Relaxed surfaces of Ru5Si3 (P4/mmm)

Miller indices refer to the conventional cell with roughly a = 2.9 Å, c = 12.3 Å. A slab's termination, or an adsorbate's site, needn't be the most stable one. Unless it was free, the lattice is the bulk crystal's, which may come from another functional.

A (104) slab (25 Ru and 15 Si atoms), relaxed in r2SCAN:
40
Lattice="2.8772 0 0 0 16.8379 0 0 0 23.1139" pbc="T T F"
Si 1.439 0.054 7.217
Si 0 6.427 7.306
Si 1.439 12.809 7.286
Ru 0 2.078 7.397
Ru 0 14.855 7.39
Ru 1.439 4.365 7.52
Ru 1.439 8.437 7.481
Ru 0 10.749 7.555
Ru 0 0.156 9.311
Si 1.439 14.978 9.344
Si 0 4.536 9.446
Ru 1.439 6.512 9.392
Ru 1.439 2.469 9.54
Si 1.439 10.869 9.466
Ru 0 12.896 9.458
Ru 0 8.849 9.641
Si 1.439 13.017 11.45
Ru 0 15.002 11.379
Ru 1.439 4.496 11.459
Si 0 2.519 11.557
Ru 0 10.938 11.557
Ru 1.439 0.543 11.654
Ru 0 6.874 11.735
Si 1.439 8.86 11.664
Ru 0 13.028 13.472
Ru 1.439 2.57 13.574
Si 1.439 11.008 13.648
Si 0 0.503 13.667
Ru 0 8.981 13.656
Ru 1.439 15.365 13.722
Ru 0 4.883 13.803
Si 1.439 6.899 13.77
Ru 1.439 0.674 15.594
Ru 0 11.128 15.559
Ru 1.439 13.439 15.633
Ru 0 2.96 15.717
Ru 0 7.022 15.723
Si 1.439 9.068 15.828
Si 0 15.45 15.808
Si 1.439 4.985 15.897

A (110) slab (30 Ru and 18 Si atoms), relaxed in r2SCAN:
48
Lattice="4.0689 0 0 0 12.2909 0 0 0 24.5923" pbc="T T F"
Si 2.034 1.534 7.1
Si 0 6.145 7.055
Si 2.034 10.757 7.1
Ru 0 0 7.234
Ru 0 2.891 7.365
Ru 2.034 4.754 7.364
Ru 2.034 7.537 7.364
Ru 0 9.4 7.365
Si 0 1.439 9.204
Ru 0 4.735 9.237
Ru 0 7.556 9.237
Si 0 10.852 9.204
Ru 2.034 0 9.266
Ru 2.034 2.879 9.258
Si 2.034 6.145 9.274
Ru 2.034 9.412 9.258
Ru 0 0 11.282
Si 2.034 1.478 11.288
Ru 0 2.843 11.263
Ru 2.034 4.743 11.282
Si 0 6.145 11.298
Ru 2.034 7.548 11.282
Ru 0 9.448 11.263
Si 2.034 10.812 11.288
Ru 2.034 0 13.31
Si 0 1.478 13.305
Ru 2.034 2.843 13.329
Ru 0 4.743 13.31
Si 2.034 6.145 13.294
Ru 0 7.548 13.31
Ru 2.034 9.448 13.329
Si 0 10.812 13.305
Ru 0 0 15.326
Ru 0 2.879 15.334
Si 0 6.145 15.318
Ru 0 9.412 15.334
Si 2.034 1.439 15.389
Ru 2.034 4.735 15.355
Ru 2.034 7.556 15.355
Si 2.034 10.852 15.389
Ru 2.034 2.891 17.227
Ru 0 4.754 17.228
Ru 0 7.537 17.228
Ru 2.034 9.4 17.227
Ru 2.034 0 17.359
Si 0 1.534 17.493
Si 2.034 6.145 17.538
Si 0 10.757 17.493

A (103) slab (50 Ru and 30 Si atoms), relaxed in r2SCAN:
80
Lattice="5.7543 0 0 0 15.019 0 0 0 26.1928" pbc="T T F"
Si 0 4.892 7.427
Ru 1.428 2.91 7.733
Ru 4.326 2.91 7.733
Ru 0 0.711 7.905
Ru 2.877 0.674 7.905
Si 1.434 13.676 7.969
Si 4.32 13.676 7.969
Ru 0 11.691 8.428
Ru 2.877 11.712 8.425
Si 1.464 9.685 8.618
Si 4.291 9.685 8.618
Ru 0 7.734 9.119
Ru 2.877 7.676 9.14
Ru 1.458 5.415 9.233
Ru 4.296 5.415 9.233
Si 2.877 3.447 9.528
Si 0 3.385 9.598
Ru 1.45 1.365 9.955
Ru 4.304 1.365 9.955
Ru 0 14.07 10.022
Ru 2.877 14.059 10.043
Si 1.436 12.07 10.358
Si 4.319 12.07 10.358
Ru 2.877 10.03 10.738
Ru 0 10.048 10.767
Si 1.444 8.017 11.028
Si 4.31 8.017 11.028
Ru 0 6.039 11.404
Ru 1.447 3.676 11.548
Ru 4.307 3.676 11.548
Ru 2.877 6.083 11.553
Si 0 1.744 11.977
Si 2.877 1.75 11.975
Ru 0 12.417 12.348
Ru 1.438 14.78 12.268
Ru 4.316 14.78 12.268
Ru 2.877 12.372 12.358
Si 1.446 10.446 12.737
Si 4.308 10.446 12.737
Ru 0 8.345 13.062
Ru 2.877 8.464 13.131
Si 1.431 6.363 13.456
Si 4.324 6.363 13.456
Ru 0 4.438 13.835
Ru 2.877 4.393 13.845
Ru 1.439 2.029 13.925
Ru 4.315 2.029 13.925
Si 0 0.041 14.218
Si 2.877 0.046 14.216
Ru 0 10.727 14.64
Ru 1.43 13.134 14.644
Ru 4.324 13.134 14.644
Ru 2.877 10.771 14.789
Si 1.433 8.792 15.164
Si 4.321 8.792 15.164
Ru 2.877 6.762 15.426
Ru 0 6.78 15.455
Si 1.441 4.739 15.834
Si 4.313 4.739 15.834
Ru 0 2.751 16.149
Ru 1.427 0.426 16.237
Ru 4.327 0.426 16.237
Ru 2.877 2.739 16.171
Si 2.877 13.424 16.595
Si 0 13.362 16.665
Ru 1.419 11.394 16.96
Ru 4.335 11.394 16.96
Ru 0 9.133 17.053
Ru 2.877 9.075 17.074
Si 1.413 7.124 17.575
Si 4.341 7.124 17.575
Ru 0 5.098 17.767
Ru 2.877 5.118 17.765
Si 1.443 3.134 18.223
Si 4.311 3.134 18.223
Ru 0 1.117 18.287
Ru 2.877 1.08 18.288
Ru 1.449 13.9 18.46
Ru 4.305 13.9 18.46
Si 2.877 11.918 18.766

A (001) slab (10 Ru and 6 Si atoms), relaxed in r2SCAN with the first 6 atoms held:
16
Lattice="4.0689 0 0 0 4.0689 0 0 0 26.7109" pbc="T T F"
Ru 0 0 11.557
Ru 2.034 2.034 11.557
Ru 2.034 0 13.453
Ru 0 2.034 13.453
Si 0 0 14.844
Si 2.034 2.034 14.844
Si 2.034 0 7.523
Ru 0 0 8.738
Ru 2.034 2.034 8.738
Si 0 2.034 10.027
Si 2.034 0 10.205
Ru 0 2.034 16.245
Ru 2.034 0 16.312
Ru 0 0 18.057
Ru 2.034 2.034 18.057
Si 0 2.034 19.228
